Relaxed structures: I41/amd Sn(110) on Pmmn CuTe(001)

4 cells of Sn(110) on 4 of CuTe(001), with [001] along [100]; the film is strained by +0.3% and −3.5% in the plane and +1.6% along its normal. The learned potential PET-MAD placed the film on the substrate, for up to three pairs of terminations. DFT then relaxed up to 6 Å on each side of the interface, with the rest of the substrate held and the rest of the film rigid, and the same atoms of each slab alone.

The interface (Cu16Sn24Te16), relaxed in r2SCAN+rVV10:
56
Lattice="6.3897 0 0 0 7.9688 0 0 0 38.4" pbc="T T F"
Te 1.595 3.972 7.324
Te 4.79 3.972 7.324
Te 1.595 7.956 7.324
Te 4.79 7.956 7.324
Cu 1.599 1.978 8.987
Cu 4.794 1.978 8.987
Cu 1.599 5.963 8.987
Cu 4.794 5.963 8.987
Cu 0.006 3.976 9.506
Cu 3.2 3.976 9.506
Cu 0.006 7.96 9.506
Cu 3.2 7.96 9.506
Te 3.192 1.985 11.159
Te 6.387 1.985 11.159
Te 3.192 5.969 11.159
Te 6.387 5.969 11.159
Te 1.601 0.014 14.232
Te 4.799 0.013 14.231
Te 1.561 4.003 14.23
Te 4.759 4.001 14.226
Cu 1.59 2.008 15.854
Cu 4.779 2.007 15.853
Cu 1.591 5.991 15.862
Cu 4.763 5.991 15.86
Cu 0.004 0.011 16.37
Cu 3.201 0.013 16.373
Cu 3.163 4.001 16.365
Cu 6.35 4.003 16.363
Te 0.011 2.017 18.034
Te 3.205 2.017 18.037
Te 6.343 5.992 18.047
Te 3.148 5.992 18.056
Sn 2.485 0.008 20.777
Sn 5.68 0.009 20.774
Sn 0.855 3.985 20.752
Sn 4.053 3.984 20.756
Sn 2.631 2.203 22.772
Sn 5.828 2.201 22.772
Sn 0.891 6.181 22.76
Sn 4.087 6.182 22.761
Sn 0.634 0.273 24.989
Sn 3.828 0.275 24.988
Sn 5.488 4.25 25.003
Sn 2.292 4.251 25.001
Sn 0.94 2.432 27.043
Sn 4.135 2.432 27.043
Sn 2.538 6.416 27.043
Sn 5.733 6.416 27.043
Sn 1.738 0.439 29.187
Sn 4.933 0.439 29.187
Sn 0.14 4.424 29.187
Sn 3.335 4.424 29.187
Sn 2.545 2.428 31.228
Sn 5.74 2.428 31.228
Sn 0.948 6.412 31.228
Sn 4.143 6.412 31.228

The strained slab of I41/amd Sn(110) alone (Sn24), relaxed in r2SCAN+rVV10:
24
Lattice="6.3897 0 0 0 7.9688 0 0 0 24" pbc="T T F"
Sn 2.507 0.026 6.756
Sn 5.702 0.026 6.756
Sn 0.91 4.01 6.756
Sn 4.105 4.011 6.756
Sn 2.593 2.239 8.712
Sn 5.787 2.239 8.711
Sn 0.994 6.223 8.711
Sn 4.189 6.223 8.712
Sn 0.707 0.283 10.972
Sn 3.902 0.283 10.972
Sn 2.306 4.267 10.972
Sn 5.501 4.267 10.972
Sn 1.007 2.441 13.019
Sn 4.202 2.441 13.019
Sn 2.605 6.426 13.019
Sn 5.8 6.426 13.019
Sn 1.805 0.449 15.163
Sn 4.999 0.449 15.163
Sn 0.207 4.433 15.163
Sn 3.402 4.433 15.163
Sn 2.612 2.437 17.205
Sn 5.807 2.437 17.205
Sn 1.015 6.422 17.205
Sn 4.21 6.422 17.205
